Relaxed structures from a DFT study of the reaction O-H* + O-SiMe2(NMe2)* → (O)2SiMe2* + HNMe2 (later ligand exchange; following O-H* + SiMe2(NMe2)2 → O-SiMe2(NMe2)* + HNMe2; the grafted Si is bonded to one O of the surface) on hydroxylated α-Al2O3(0001), with 15.3 bridging OH per nm²

They can include metastable forms and reference structures, such as a clean host or a free molecule. Learned potentials proposed many of the starting structures, and made any amorphous part.

A slab (Al49C4H32NO84Si), relaxed in r2SCAN+rVV10 with the first 35 atoms held:
171
Lattice="12.5758 0 0 -6.2879 10.891 0 0 0 22.5" pbc="T T F"
Al 0.001 0 6
Al 8.085 1.556 6
Al 3.594 3.112 6
Al -0.897 4.668 6
Al 7.187 6.224 6
Al 2.696 7.78 6
Al -1.796 9.335 6
O 11.002 0.59 6.137
O 1.299 1.069 6.137
O 3.871 1.453 6.137
O 6.511 2.146 6.137
O 9.383 2.625 6.137
O -0.621 3.009 6.137
O 2.019 3.702 6.137
O 4.892 4.181 6.137
O 7.464 4.565 6.137
O -2.472 5.258 6.137
O 0.401 5.737 6.137
O 2.972 6.121 6.137
O 5.612 6.814 6.137
O -4.091 7.293 6.137
O -1.519 7.677 6.137
O 1.121 8.369 6.137
O 3.994 8.848 6.137
O 6.565 9.233 6.137
O -3.37 9.925 6.137
O -0.498 10.404 6.137
O 2.074 10.789 6.137
Al 5.391 1.038 7.002
Al 0.899 2.594 7.002
Al 8.984 4.149 7.002
Al 4.492 5.705 7.002
Al 0.001 7.261 7.002
Al -4.491 8.817 7.002
Al 3.594 10.373 7.002
Al 2.695 0.519 7.279
Al 10.78 2.075 7.28
Al 6.289 3.631 7.28
Al 1.797 5.188 7.283
Al -2.694 6.742 7.28
Al 5.39 8.298 7.282
Al 0.9 9.854 7.28
O 4.277 0.065 8.277
O 6.79 0.56 8.277
O 9.598 0.933 8.278
O -0.215 1.621 8.277
O 2.299 2.114 8.275
O 5.107 2.488 8.278
O 7.869 3.177 8.28
O 10.381 3.672 8.275
O 0.617 4.047 8.279
O 3.376 4.736 8.285
O 5.89 5.225 8.274
O 8.699 5.601 8.278
O -1.112 6.288 8.281
O 1.401 6.785 8.284
O 4.202 7.153 8.29
O 6.97 7.845 8.278
O -3.091 8.339 8.275
O -0.28 8.711 8.28
O 2.475 9.4 8.283
O 4.992 9.894 8.278
O -4.774 10.268 8.277
Al 0.002 0 9.15
Al 8.088 1.556 9.15
Al 3.594 3.109 9.148
Al -0.896 4.664 9.149
Al 7.184 6.221 9.147
Al -1.793 9.334 9.144
Al 2.692 7.782 9.167
Al 5.392 1.037 9.608
Al 0.898 2.596 9.611
Al 8.983 4.151 9.609
Al 4.481 5.706 9.618
Al 0.001 7.259 9.613
Al -4.493 8.819 9.607
Al 3.592 10.372 9.612
O -0.629 3.233 10.445
O 8.362 0.119 10.465
O 11.187 0.48 10.466
O 1.114 0.966 10.465
O 3.875 1.671 10.46
O 6.698 2.032 10.467
O 9.197 2.521 10.464
O 2.214 3.581 10.461
O 4.713 4.074 10.463
O 7.466 4.789 10.463
O -2.285 5.147 10.466
O 0.224 5.644 10.48
O 2.948 6.336 10.501
O 5.802 6.699 10.455
O 8.299 7.189 10.461
O -1.523 7.899 10.458
O 1.303 8.246 10.492
O 3.8 8.741 10.462
O 6.566 9.46 10.457
O -3.186 9.815 10.462
O -0.68 10.3 10.458
Al 2.696 0.517 11.385
Al 10.782 2.079 11.381
Al 6.296 3.629 11.381
Al 1.797 5.156 11.421
Al -2.698 6.74 11.378
Al 5.394 8.305 11.368
Al 0.905 9.851 11.385
Al 12.555 0.028 11.723
Al 8.066 1.575 11.722
Al 3.584 3.119 11.713
Al -0.908 4.689 11.717
Al 7.163 6.247 11.717
Al -1.819 9.357 11.706
Al 2.673 7.776 11.757
O 0.625 4.203 12.526
O 4.257 7.322 12.51
O 6.945 0.437 12.613
H 4.826 0.597 12.645
O 9.608 1.106 12.568
O -0.419 1.554 12.623
O 2.459 1.995 12.61
H 0.324 2.183 12.636
O 5.126 2.647 12.562
O 7.667 3.098 12.627
O -2.041 3.565 12.607
H 8.425 3.707 12.648
O 3.193 4.636 12.618
O 6.047 5.11 12.617
H 3.935 5.264 12.617
O 8.705 5.771 12.567
O -1.317 6.222 12.622
H -0.597 6.875 12.6
O 6.769 7.772 12.619
O -2.946 8.227 12.598
H 7.524 8.384 12.642
O -0.279 8.88 12.551
O 2.282 9.317 12.638
O 5.141 9.786 12.602
O -4.768 10.438 12.566
O -2.214 10.871 12.625
H 3.044 9.921 12.651
O 1.627 6.674 12.813
H 7.352 0.153 13.435
H 2.861 1.705 13.433
H -1.633 3.279 13.429
H 6.474 4.809 13.423
H 4.482 7.457 13.428
H -2.565 7.955 13.436
H 5.523 9.482 13.428
H 9.776 1.374 13.47
H 5.294 2.909 13.467
H 0.803 4.437 13.47
H 8.859 6.05 13.469
H -0.162 9.185 13.45
H -4.604 10.701 13.471
Si 1.651 6.584 14.452
H 4.106 6.179 14.911
H 2.959 4.096 15.043
N 1.08 5.02 15.026
H -0.97 5.478 15.026
H -0.505 7.796 14.952
H 0.922 8.856 15.074
H 3.645 7.885 15.152
C 3.319 6.846 15.266
C 0.538 7.851 15.267
H 1.606 3.031 15.427
H -0.571 3.826 15.513
C 2.009 4.041 15.572
C -0.255 4.875 15.587
H 3.2 6.672 16.339
H 0.563 7.696 16.35
H 2.182 4.182 16.649
H -0.303 5.154 16.65

A slab (Al49C4H32NO84Si), relaxed in r2SCAN+rVV10 with the first 35 atoms held:
171
Lattice="12.5758 0 0 -6.2879 10.891 0 0 0 22.5" pbc="T T F"
Al 0.001 0 6
Al 8.085 1.556 6
Al 3.594 3.112 6
Al -0.897 4.668 6
Al 7.187 6.224 6
Al 2.696 7.78 6
Al -1.796 9.335 6
O 11.002 0.59 6.137
O 1.299 1.069 6.137
O 3.871 1.453 6.137
O 6.511 2.146 6.137
O 9.383 2.625 6.137
O -0.621 3.009 6.137
O 2.019 3.702 6.137
O 4.892 4.181 6.137
O 7.464 4.565 6.137
O -2.472 5.258 6.137
O 0.401 5.737 6.137
O 2.972 6.121 6.137
O 5.612 6.814 6.137
O -4.091 7.293 6.137
O -1.519 7.677 6.137
O 1.121 8.369 6.137
O 3.994 8.848 6.137
O 6.565 9.233 6.137
O -3.37 9.925 6.137
O -0.498 10.404 6.137
O 2.074 10.789 6.137
Al 5.391 1.038 7.002
Al 0.899 2.594 7.002
Al 8.984 4.149 7.002
Al 4.492 5.705 7.002
Al 0.001 7.261 7.002
Al -4.491 8.817 7.002
Al 3.594 10.373 7.002
Al 2.696 0.519 7.279
Al 10.78 2.075 7.28
Al 6.289 3.631 7.28
Al 1.797 5.188 7.282
Al -2.694 6.743 7.28
Al 5.39 8.299 7.282
Al 0.899 9.855 7.281
O 4.275 0.065 8.278
O 6.79 0.56 8.277
O 9.598 0.933 8.28
O -0.215 1.622 8.279
O 2.298 2.115 8.276
O 5.107 2.489 8.278
O 7.87 3.177 8.281
O 10.382 3.671 8.276
O 0.617 4.047 8.28
O 3.376 4.736 8.285
O 5.89 5.225 8.274
O 8.7 5.6 8.278
O -1.111 6.286 8.28
O 1.401 6.782 8.282
O 4.202 7.153 8.289
O 6.97 7.845 8.277
O -3.093 8.34 8.274
O -0.28 8.711 8.279
O 2.477 9.402 8.28
O 4.992 9.895 8.277
O -4.775 10.269 8.277
Al 0.002 0 9.149
Al 3.596 3.11 9.149
Al -0.897 4.665 9.146
Al 7.185 6.221 9.146
Al 8.086 1.554 9.154
Al 2.69 7.785 9.16
Al -1.794 9.333 9.151
Al 5.391 1.035 9.611
Al 0.9 2.595 9.61
Al 8.981 4.148 9.609
Al 4.484 5.706 9.616
Al 0.001 7.265 9.614
Al -4.49 8.819 9.606
Al 3.589 10.374 9.612
O -1.533 7.892 10.445
O 8.362 0.12 10.467
O 11.187 0.478 10.467
O 1.113 0.967 10.465
O 3.873 1.676 10.462
O 6.698 2.035 10.466
O 9.2 2.521 10.468
O -0.624 3.235 10.453
O 2.211 3.586 10.462
O 4.71 4.077 10.465
O 7.466 4.787 10.463
O -2.286 5.144 10.465
O 0.226 5.645 10.487
O 2.951 6.338 10.499
O 5.805 6.698 10.452
O 8.297 7.188 10.459
O 1.315 8.25 10.477
O 3.807 8.742 10.459
O 6.567 9.459 10.457
O -3.187 9.813 10.466
O -0.686 10.296 10.458
Al 2.699 0.515 11.383
Al 10.783 2.076 11.382
Al 6.294 3.628 11.384
Al 1.808 5.169 11.407
Al -2.7 6.744 11.372
Al 5.399 8.3 11.365
Al 0.896 9.851 11.397
Al 12.554 0.02 11.722
Al 8.066 1.573 11.728
Al 3.58 3.124 11.716
Al -0.917 4.69 11.713
Al 7.165 6.243 11.715
Al 2.684 7.791 11.742
Al -1.811 9.356 11.725
O 0.635 4.217 12.524
H -0.591 6.869 12.543
O 4.259 7.312 12.503
O -0.272 8.9 12.518
O 6.93 0.452 12.593
O 9.613 1.105 12.57
O -0.416 1.547 12.624
O 2.45 2.002 12.614
H 0.349 2.147 12.629
O 5.118 2.659 12.57
O 7.668 3.1 12.629
O -2.029 3.562 12.618
H 8.422 3.714 12.648
O 3.174 4.641 12.624
O 6.049 5.111 12.618
H 3.914 5.271 12.644
O 8.709 5.769 12.566
O -1.312 6.221 12.614
O 6.773 7.768 12.619
O -2.944 8.222 12.601
H 7.529 8.379 12.64
O 2.292 9.323 12.631
O 5.144 9.777 12.605
H 3.043 9.941 12.643
O -4.768 10.437 12.566
O -2.224 10.879 12.625
H 4.832 0.585 12.65
O 1.616 6.718 12.815
H 2.867 1.697 13.424
H -1.615 3.252 13.428
H 0.85 4.341 13.445
H 6.477 4.811 13.424
H 4.491 7.435 13.42
H -2.563 7.959 13.442
H -0.004 8.706 13.444
H 5.538 9.469 13.424
H 7.222 0.143 13.453
H 9.77 1.369 13.476
H 5.274 2.942 13.47
H 8.858 6.059 13.465
H -4.603 10.699 13.471
Si 1.575 6.823 14.448
H -1.256 6.874 14.997
N 0.463 8.083 14.996
H 3.636 8.171 14.987
H 1.69 4.426 15.125
H -0.019 4.936 15.054
H 3.942 6.416 15.073
H 1.883 9.623 15.114
C 0.996 5.254 15.302
C 3.213 7.206 15.273
H -1.532 8.573 15.426
C -0.842 7.726 15.538
H 0.225 10.101 15.515
C 0.97 9.301 15.613
H 1.009 5.448 16.379
H 3.055 7.235 16.355
H -0.802 7.477 16.608
H 1.177 9.178 16.687

A slab (Al49C4H32NO84Si), relaxed in r2SCAN+rVV10 with the first 35 atoms held:
171
Lattice="12.5758 0 0 -6.2879 10.891 0 0 0 22.5" pbc="T T F"
Al 0.001 0 6
Al 8.085 1.556 6
Al 3.594 3.112 6
Al -0.897 4.668 6
Al 7.187 6.224 6
Al 2.696 7.78 6
Al -1.796 9.335 6
O 11.002 0.59 6.137
O 1.299 1.069 6.137
O 3.871 1.453 6.137
O 6.511 2.146 6.137
O 9.383 2.625 6.137
O -0.621 3.009 6.137
O 2.019 3.702 6.137
O 4.892 4.181 6.137
O 7.464 4.565 6.137
O -2.472 5.258 6.137
O 0.401 5.737 6.137
O 2.972 6.121 6.137
O 5.612 6.814 6.137
O -4.091 7.293 6.137
O -1.519 7.677 6.137
O 1.121 8.369 6.137
O 3.994 8.848 6.137
O 6.565 9.233 6.137
O -3.37 9.925 6.137
O -0.498 10.404 6.137
O 2.074 10.789 6.137
Al 5.391 1.038 7.002
Al 0.899 2.594 7.002
Al 8.984 4.149 7.002
Al 4.492 5.705 7.002
Al 0.001 7.261 7.002
Al -4.491 8.817 7.002
Al 3.594 10.373 7.002
Al 2.695 0.519 7.279
Al 10.78 2.074 7.28
Al 6.289 3.632 7.28
Al 1.798 5.188 7.282
Al -2.694 6.742 7.281
Al 5.39 8.298 7.282
Al 0.9 9.854 7.28
O 4.276 0.065 8.277
O 6.79 0.56 8.277
O 9.599 0.933 8.278
O -0.215 1.622 8.28
O 2.298 2.115 8.276
O 5.107 2.488 8.278
O 7.869 3.177 8.28
O 10.382 3.672 8.277
O 0.617 4.048 8.281
O 3.376 4.735 8.282
O 5.89 5.225 8.274
O 8.7 5.601 8.279
O -1.111 6.287 8.284
O 1.399 6.785 8.281
O 4.203 7.152 8.285
O 6.971 7.845 8.278
O -3.091 8.338 8.275
O -0.281 8.711 8.279
O 2.475 9.401 8.28
O 4.992 9.895 8.276
O -4.775 10.269 8.278
Al 8.088 1.555 9.149
Al 3.595 3.111 9.147
Al -0.895 4.664 9.15
Al 7.184 6.222 9.149
Al -1.794 9.334 9.144
Al 2.693 7.782 9.158
Al -6.287 10.89 9.153
Al 5.391 1.038 9.608
Al 0.899 2.594 9.611
Al 8.982 4.152 9.609
Al 4.484 5.709 9.616
Al 0 7.26 9.614
Al -4.496 8.818 9.61
Al 3.593 10.371 9.611
O 8.363 0.121 10.463
O 11.187 0.479 10.467
O 1.113 0.966 10.467
O 3.873 1.672 10.462
O 6.699 2.033 10.466
O 9.2 2.522 10.465
O -0.624 3.236 10.453
O 2.211 3.583 10.464
O 4.711 4.074 10.461
O 7.467 4.788 10.462
O -2.284 5.148 10.468
O 0.226 5.645 10.489
O 2.94 6.333 10.479
O 5.805 6.7 10.455
O 8.301 7.189 10.462
O -1.523 7.898 10.459
O 1.302 8.247 10.487
O 3.801 8.74 10.454
O 6.563 9.458 10.463
O -3.187 9.814 10.463
O -0.681 10.3 10.458
Al 2.695 0.516 11.384
Al 10.785 2.077 11.382
Al 6.296 3.631 11.381
Al 1.81 5.168 11.41
Al -2.699 6.742 11.382
Al 5.39 8.298 11.396
Al 0.905 9.852 11.383
Al 12.553 0.017 11.727
Al 8.067 1.577 11.721
Al 3.585 3.118 11.712
Al -0.916 4.695 11.718
Al 7.162 6.249 11.719
Al 2.68 7.783 11.735
Al -1.82 9.357 11.707
O 0.633 4.214 12.527
O 4.247 7.326 12.489
O 6.944 0.44 12.611
H 4.828 0.598 12.641
O 9.608 1.108 12.569
O -0.417 1.547 12.624
O 2.457 2 12.617
H 0.342 2.154 12.632
O 5.125 2.647 12.562
O 7.666 3.098 12.628
O -2.032 3.562 12.613
H 8.419 3.714 12.65
O 3.193 4.638 12.616
O 6.042 5.11 12.608
H 3.939 5.262 12.609
O 8.706 5.768 12.566
O -1.318 6.218 12.632
H -0.595 6.867 12.622
O 6.777 7.77 12.626
O -2.943 8.226 12.602
H 7.532 8.382 12.644
O -0.28 8.88 12.552
O 2.285 9.323 12.627
O 5.132 9.787 12.601
H 3.052 9.923 12.632
O -4.764 10.438 12.565
O -2.214 10.874 12.624
O 1.647 6.689 12.823
H 7.349 0.158 13.434
H 2.869 1.693 13.428
H -1.63 3.265 13.433
H 6.445 4.822 13.43
H -2.557 7.95 13.436
H 5.463 9.459 13.44
H 9.773 1.375 13.472
H 5.299 2.903 13.467
H 0.818 4.365 13.451
H 8.864 6.041 13.469
H 4.24 7.292 13.46
H -0.169 9.186 13.451
H -4.604 10.686 13.475
Si 1.768 6.699 14.461
H 1.769 4.209 15.008
H 3.993 4.987 15.032
H -0.362 7.827 15.041
H 0.964 9.018 14.991
N 3.399 6.998 15.052
H 3.266 9.093 15.113
H 0.145 4.934 15.178
C 1.219 5.107 15.3
C 0.692 8 15.272
H 5.274 6.136 15.434
C 4.21 5.908 15.573
C 3.752 8.277 15.649
H 4.837 8.431 15.579
H 1.39 5.245 16.372
H 0.804 7.922 16.358
H 4.044 5.734 16.648
H 3.483 8.343 16.714

A slab (Al49C4H32NO84Si), relaxed in r2SCAN+rVV10 with the first 35 atoms held:
171
Lattice="12.5758 0 0 -6.2879 10.891 0 0 0 22.5" pbc="T T F"
Al 0.001 0 6
Al 8.085 1.556 6
Al 3.594 3.112 6
Al -0.897 4.668 6
Al 7.187 6.224 6
Al 2.696 7.78 6
Al -1.796 9.335 6
O 11.002 0.59 6.137
O 1.299 1.069 6.137
O 3.871 1.453 6.137
O 6.511 2.146 6.137
O 9.383 2.625 6.137
O -0.621 3.009 6.137
O 2.019 3.702 6.137
O 4.892 4.181 6.137
O 7.464 4.565 6.137
O -2.472 5.258 6.137
O 0.401 5.737 6.137
O 2.972 6.121 6.137
O 5.612 6.814 6.137
O -4.091 7.293 6.137
O -1.519 7.677 6.137
O 1.121 8.369 6.137
O 3.994 8.848 6.137
O 6.565 9.233 6.137
O -3.37 9.925 6.137
O -0.498 10.404 6.137
O 2.074 10.788 6.137
Al 5.39 1.038 7.002
Al 0.899 2.594 7.002
Al 8.984 4.149 7.002
Al 4.492 5.705 7.002
Al 0.001 7.261 7.002
Al -4.49 8.817 7.002
Al 3.594 10.373 7.002
Al 2.695 0.519 7.279
Al 10.78 2.075 7.28
Al 6.289 3.631 7.28
Al 1.797 5.188 7.283
Al -2.694 6.742 7.28
Al 5.39 8.298 7.283
Al 0.9 9.854 7.28
O 4.277 0.065 8.277
O 6.79 0.56 8.277
O 9.598 0.933 8.279
O -0.215 1.621 8.278
O 2.299 2.114 8.275
O 5.107 2.488 8.278
O 7.869 3.177 8.28
O 10.381 3.672 8.275
O 0.617 4.047 8.279
O 3.376 4.736 8.285
O 5.89 5.226 8.274
O 8.699 5.601 8.278
O -1.112 6.288 8.281
O 1.401 6.785 8.284
O 4.202 7.153 8.29
O 6.97 7.845 8.278
O -3.091 8.339 8.276
O -0.28 8.711 8.28
O 2.475 9.4 8.284
O 4.992 9.894 8.278
O -4.774 10.268 8.277
Al 0.002 0.001 9.15
Al 8.088 1.556 9.15
Al 3.594 3.11 9.148
Al -0.896 4.665 9.15
Al 7.184 6.221 9.147
Al -1.793 9.334 9.144
Al 2.692 7.782 9.167
Al 5.392 1.037 9.608
Al 0.898 2.596 9.611
Al 8.983 4.151 9.609
Al 4.481 5.706 9.618
Al 0.001 7.26 9.614
Al -4.493 8.819 9.607
Al 3.592 10.372 9.612
O -0.629 3.233 10.445
O 8.363 0.119 10.465
O 11.187 0.48 10.467
O 1.114 0.966 10.465
O 3.874 1.671 10.461
O 6.698 2.032 10.467
O 9.197 2.521 10.464
O 2.214 3.581 10.461
O 4.713 4.074 10.463
O 7.466 4.789 10.463
O -2.285 5.148 10.466
O 0.224 5.644 10.48
O 2.948 6.336 10.501
O 5.803 6.699 10.455
O 8.299 7.189 10.461
O -1.523 7.899 10.458
O 1.303 8.246 10.493
O 3.8 8.741 10.463
O 6.566 9.46 10.458
O -3.186 9.815 10.462
O -0.68 10.3 10.459
Al 2.697 0.517 11.385
Al 10.782 2.079 11.382
Al 6.296 3.63 11.382
Al 1.797 5.156 11.421
Al -2.698 6.74 11.379
Al 5.394 8.305 11.369
Al 0.905 9.851 11.385
Al 12.555 0.028 11.724
Al 8.066 1.575 11.722
Al 3.584 3.119 11.713
Al -0.908 4.689 11.717
Al 7.163 6.247 11.717
Al -1.82 9.357 11.706
Al 2.673 7.777 11.758
O 0.626 4.203 12.526
O 4.257 7.322 12.51
O 6.945 0.438 12.613
H 4.825 0.597 12.645
O 9.608 1.106 12.568
O -0.419 1.554 12.623
O 2.459 1.996 12.61
H 0.325 2.183 12.636
O 5.126 2.647 12.562
O 7.667 3.098 12.628
O -2.04 3.565 12.608
H 8.425 3.708 12.648
O 3.193 4.636 12.618
O 6.047 5.111 12.617
H 3.935 5.264 12.617
O 8.705 5.771 12.567
O -1.316 6.222 12.623
H -0.597 6.875 12.6
O 6.769 7.772 12.62
O -2.946 8.227 12.599
H 7.524 8.384 12.642
O -0.279 8.88 12.552
O 2.282 9.317 12.639
O 5.14 9.786 12.602
O -4.767 10.438 12.566
O -2.214 10.872 12.625
H 3.044 9.921 12.652
O 1.627 6.675 12.813
H 7.352 0.153 13.435
H 2.858 1.707 13.434
H -1.632 3.278 13.429
H 6.472 4.81 13.424
H 4.483 7.454 13.428
H -2.565 7.955 13.436
H 5.521 9.483 13.43
H 9.774 1.376 13.471
H 5.296 2.905 13.468
H 0.807 4.436 13.47
H 8.86 6.048 13.47
H -0.162 9.185 13.451
H -4.602 10.697 13.472
Si 1.648 6.585 14.452
H 4.104 6.19 14.918
H -0.514 7.787 14.948
H 2.968 4.106 15.049
N 1.084 5.019 15.027
H -0.968 5.47 15.024
H 3.637 7.896 15.147
H 0.908 8.854 15.077
C 3.314 6.857 15.268
C 0.528 7.846 15.266
H 1.62 3.032 15.423
H -0.564 3.817 15.503
C 2.016 4.044 15.573
C -0.252 4.867 15.583
H 3.194 6.689 16.342
H 0.55 7.69 16.349
H -0.304 5.14 16.647
H 2.184 4.183 16.651

A slab (Al49C2H25O84Si), relaxed in r2SCAN+rVV10 with the first 35 atoms held:
161
Lattice="12.5758 0 0 -6.2879 10.891 0 0 0 22.5" pbc="T T F"
Al 0.001 0 6
Al 8.085 1.556 6
Al 3.594 3.112 6
Al -0.897 4.668 6
Al 7.187 6.224 6
Al 2.696 7.78 6
Al -1.796 9.335 6
O 11.002 0.59 6.137
O 1.299 1.069 6.137
O 3.871 1.453 6.137
O 6.511 2.146 6.137
O 9.383 2.625 6.137
O -0.621 3.009 6.137
O 2.019 3.702 6.137
O 4.892 4.181 6.137
O 7.464 4.565 6.137
O -2.472 5.258 6.137
O 0.401 5.737 6.137
O 2.972 6.121 6.137
O 5.612 6.814 6.137
O -4.091 7.293 6.137
O -1.519 7.677 6.137
O 1.121 8.369 6.137
O 3.994 8.848 6.137
O 6.565 9.233 6.137
O -3.37 9.925 6.137
O -0.498 10.404 6.137
O 2.074 10.788 6.137
Al 5.39 1.038 7.002
Al 0.899 2.594 7.002
Al 8.984 4.149 7.002
Al 4.492 5.705 7.002
Al 0.001 7.261 7.002
Al -4.49 8.817 7.002
Al 3.594 10.373 7.002
Al 2.696 0.519 7.282
Al 10.778 2.074 7.279
Al 6.29 3.63 7.283
Al 1.798 5.189 7.28
Al -2.695 6.742 7.28
Al 5.391 8.297 7.28
Al 0.899 9.856 7.281
O 4.275 0.07 8.287
O 6.787 0.56 8.28
O 9.597 0.931 8.278
O -0.214 1.619 8.277
O 2.297 2.116 8.287
O 5.104 2.49 8.287
O 7.868 3.174 8.28
O 10.382 3.669 8.273
O 0.616 4.046 8.282
O 3.375 4.731 8.284
O 5.889 5.221 8.277
O 8.701 5.598 8.277
O -1.116 6.292 8.275
O 1.401 6.786 8.28
O 4.206 7.153 8.277
O 6.976 7.844 8.274
O -3.088 8.341 8.277
O -0.281 8.715 8.284
O 2.474 9.401 8.28
O 4.992 9.893 8.273
O -4.771 10.27 8.276
Al -0.905 4.668 9.143
Al 6.289 10.887 9.141
Al 8.083 1.554 9.155
Al 3.597 3.111 9.162
Al 7.192 6.219 9.154
Al 2.699 7.783 9.157
Al -1.794 9.338 9.157
Al 5.389 1.041 9.623
Al 0.891 2.589 9.603
Al 8.977 4.145 9.616
Al 4.499 5.704 9.605
Al -0.007 7.277 9.607
Al -4.482 8.809 9.606
Al 3.585 10.372 9.61
O 5.81 6.706 10.432
O 3.805 8.74 10.448
O 6.568 9.455 10.442
O 8.358 0.117 10.464
O 11.186 0.471 10.464
O 1.106 0.966 10.472
O 3.864 1.685 10.489
O 6.687 2.037 10.475
O 9.201 2.514 10.463
O -0.627 3.218 10.451
O 2.207 3.595 10.476
O 4.684 4.085 10.489
O 7.464 4.781 10.462
O -2.282 5.139 10.462
O 0.208 5.652 10.45
O 2.973 6.334 10.466
O 8.31 7.183 10.462
O -1.521 7.905 10.465
O 1.309 8.236 10.495
O -3.183 9.814 10.466
O -0.681 10.298 10.476
Al 1.778 5.206 11.307
Al 5.409 8.29 11.342
Al 2.691 0.513 11.375
Al 10.78 2.064 11.389
Al 6.286 3.636 11.423
Al -2.686 6.738 11.392
Al 0.912 9.846 11.402
Al 8.061 1.58 11.726
Al -0.919 4.673 11.711
Al 7.175 6.222 11.732
Al -1.811 9.361 11.733
Al 6.252 10.872 11.709
Al 3.578 3.159 11.753
Al 2.691 7.777 11.752
O 0.646 4.293 12.518
O 4.287 7.323 12.499
O -4.766 10.435 12.543
O 4.05 0.002 12.629
O 6.939 0.436 12.605
O 9.605 1.095 12.565
O 2.373 2.031 12.615
O 5.092 2.671 12.616
O 7.652 3.091 12.618
O -2.012 3.536 12.613
O 6.045 5.109 12.602
H 5.149 5.477 12.614
O 8.722 5.753 12.552
O -1.304 6.199 12.614
O 6.784 7.766 12.598
O -2.936 8.224 12.613
H 7.554 8.357 12.616
O -0.268 8.865 12.576
O 2.288 9.307 12.633
O 5.137 9.748 12.591
H 4.798 0.623 12.675
O -0.446 1.47 12.661
H 0.406 1.912 12.744
H 1.039 3.426 12.656
H 8.371 3.739 12.687
H -0.564 6.824 12.663
H 3.038 9.926 12.657
O 3.141 4.603 12.754
O 1.732 6.599 12.766
H 4.455 7.597 13.399
H -2.563 7.928 13.448
H 5.533 9.458 13.417
H 7.301 0.184 13.458
H 9.769 1.355 13.471
H 2.745 1.751 13.457
H 5.306 3.077 13.459
H -1.623 3.289 13.455
H 8.846 5.938 13.483
H -0.083 9.09 13.487
H -4.557 10.555 13.468
Si 2.447 5.589 13.876
H 4.775 6.205 14.701
H 0.185 5.148 14.806
C 3.744 6.306 15.044
H 1.259 3.799 15.14
C 1.203 4.891 15.099
H 3.541 7.363 15.253
H 3.672 5.792 16.005
H 1.389 5.264 16.108
